Relaxed surfaces of HfSbIr (F-43m)

Miller indices refer to the conventional cell with roughly a = 6.3 Å. A slab's termination, or an adsorbate's site, needn't be the most stable one. Unless it was free, the lattice is the bulk crystal's, which may come from another functional.

A (111) slab (4 Hf, 4 Ir and 4 Sb atoms), relaxed in r2SCAN with the first 6 atoms held:
12
Lattice="4.4541 0 0 -2.227 3.8573 0 0 0 27.7286" pbc="T T F"
Sb 2.227 1.286 11.137
Ir 0 0 12.046
Hf 0 2.572 12.955
Sb 0 0 14.773
Ir 0 2.572 15.683
Hf 2.227 1.286 16.592
Sb 0 2.572 7.644
Ir 2.227 1.286 8.461
Hf 0 0 9.298
Sb 0 2.572 18.422
Ir 2.227 1.286 19.322
Hf 0 0 20.15

A (110) slab (7 Hf, 7 Ir and 7 Sb atoms), relaxed in r2SCAN:
21
Lattice="4.4541 0 0 0 6.299 0 0 0 28.3622" pbc="T T F"
Sb 0 3.268 7.29
Hf 0 0.038 7.611
Ir 2.227 1.547 7.682
Hf 2.227 3.117 9.679
Ir 0 4.754 9.742
Sb 2.227 6.251 9.763
Sb 0 3.132 11.946
Ir 2.227 1.554 11.959
Hf 0 6.287 11.963
Hf 2.227 3.132 14.181
Ir 0 4.709 14.181
Sb 2.227 6.279 14.181
Ir 2.227 1.554 16.403
Sb 0 3.132 16.416
Hf 0 6.287 16.399
Ir 0 4.754 18.62
Sb 2.227 6.251 18.599
Hf 2.227 3.117 18.683
Ir 2.227 1.547 20.68
Hf 0 0.038 20.751
Sb 0 3.268 21.072

A (331) slab (10 Hf, 10 Ir and 10 Sb atoms), relaxed in r2SCAN with the first 12 atoms held:
30
Lattice="4.4541 0 0 2.227 9.7074 0 0 0 28.7284" pbc="T T F"
Sb 4.454 4.087 11.835
Ir 2.227 2.555 12.197
Hf 4.454 1.022 12.558
Sb 2.227 7.664 13.28
Ir 4.454 6.131 13.642
Hf 2.227 4.598 14.003
Sb 2.227 1.533 14.725
Ir 0 0 15.087
Hf 4.454 8.175 15.448
Sb 4.454 5.109 16.171
Ir 2.227 3.576 16.532
Hf 4.454 2.044 16.893
Sb 4.454 2.928 7.577
Ir 2.227 1.496 8.057
Hf 2.227 9.644 8.325
Sb 2.227 6.669 8.778
Ir 4.454 5.058 9.329
Hf 2.227 3.592 9.638
Sb 2.227 0.47 10.462
Ir 2.227 8.696 10.759
Hf 4.454 7.101 11.06
Sb 2.227 8.686 17.635
Ir 4.454 7.194 17.965
Hf 2.227 5.626 18.357
Sb 2.227 2.479 19.02
Ir 4.454 1.016 19.429
Hf 4.454 9.161 19.813
Ir 2.227 4.528 20.659
Sb 4.454 6.265 20.689
Hf 4.454 3.126 21.039

A (100) slab (10 Hf, 10 Ir and 10 Sb atoms), relaxed in r2SCAN:
30
Lattice="6.299 0 0 0 6.299 0 0 0 30.7475" pbc="T T F"
Ir 1.575 4.724 7.889
Sb 3.285 0.136 8.916
Sb 6.163 3.014 8.916
Hf 3.108 3.191 9.164
Hf 0.042 6.257 9.164
Ir 1.575 1.575 10.689
Ir 4.724 4.724 10.689
Hf 3.149 -0.001 12.195
Sb 6.296 0.003 12.249
Sb 3.152 3.147 12.249
Hf 0 3.15 12.195
Ir 4.724 1.575 13.795
Ir 1.575 4.724 13.796
Hf 0.001 0 15.374
Sb 3.15 0 15.374
Sb 0 3.15 15.374
Hf 3.148 3.15 15.374
Ir 1.575 1.575 16.951
Ir 4.724 4.724 16.952
Sb 3.152 3.152 18.498
Sb 6.296 6.296 18.498
Hf 3.149 0.001 18.552
Hf 0 3.149 18.552
Ir 4.724 1.575 20.058
Ir 1.575 4.724 20.058
Hf 0.042 0.042 21.583
Hf 3.108 3.108 21.583
Sb 6.163 3.285 21.831
Sb 3.285 6.163 21.831
Ir 1.575 1.575 22.859
